Computed properties of Sr2GaSn (Amm2)

The starting structure is a guess, made by putting other elements into another crystal's structure, and relaxing or resizing it with learned potentials.

How was it computed?
r2SCAN: meta-GGA DFT (our DFT code), gave the structure
PBEsol: plane-wave DFT (our DFT code), relaxed for itself

Computing times, on virtual CPUs of a shared AMD EPYC server
Method | k-points | One run
r2SCAN (our DFT code) | 9×9×9 | 98 s on 1 CPU
PBEsol (our DFT code) | 9×9×9 | 45 s on 1 CPU
MS-PBEl (VASP) | 9×9×9 | not given
r2SCAN+D3(BJ) (VASP) | 9×9×9 | not given
HSE06 (our DFT code) | 7×7×7 | 74 s on 4 CPUs
One run is the wall time to compute the 4-atom cell from scratch, at fixed geometry with those k-points, plus any analysis of its bands, orbitals and charges, which differs between methods.

The plasma energy is the unscreened one, from the bands' slopes on the Fermi surface, which was sampled on a fine grid of its own, and not on the k-mesh. It is not the plasmon's energy, which is shifted by transitions between bands. Among metals that have been measured, Drude fits to optical data mostly come within 10% of such values for simple and noble metals. They are up to about 40% lower for transition metals and their compounds, and lower still for strongly correlated ones. The mean over directions is a root mean square. The product ρλ of resistivity and mean free path follows from the Fermi surface alone, which was sampled on a fine grid of its own, and not on the k-mesh. It assumes one mean free path λ for all electrons, and gives neither ρ nor λ by itself. The smaller it is, the less resistivity a thin film's or wire's surfaces add. As a guide to real films it is rough: among metals that have been measured, fits to resistivity against thickness match it for some, and are larger for most, at times tenfold. The mean over directions is a harmonic one.

Where are the atoms?
data_Sr2GaSn
_symmetry_space_group_name_H-M 'Amm2'
_symmetry_Int_Tables_number 38
_cell_length_a 4.501
_cell_length_b 4.861
_cell_length_c 12.084
_cell_angle_alpha 90
_cell_angle_beta 90
_cell_angle_gamma 90
loop_
_atom_site_label
_atom_site_fract_x
_atom_site_fract_y
_atom_site_fract_z
Ga1 0 0 0.2882
Sr1 0 0 0.0002
Sr2 0.5 0 0.721
Sn1 0.5 0 0.4281

What is known of its stability?
At 0 K, r2SCAN finds no imaginary vibration in a supercell of 108 atoms.

What does the calculation predict?
Property | Method and value
Formation energy (eV/atom) | r2SCAN gives −0.681, PBEsol gives −0.603
Volume per atom (Å³) | r2SCAN gives 33.04, PBEsol gives 31.93
Drude plasma energy (mean over directions), in eV | r2SCAN gives 2.16, PBEsol gives 2.07
Resistivity times mean free path, ρλ (mean over directions), in 10⁻¹⁶ Ω m² | r2SCAN gives 46.7, PBEsol gives 45.1

It has no band gap in r2SCAN. It has none in HSE06 either.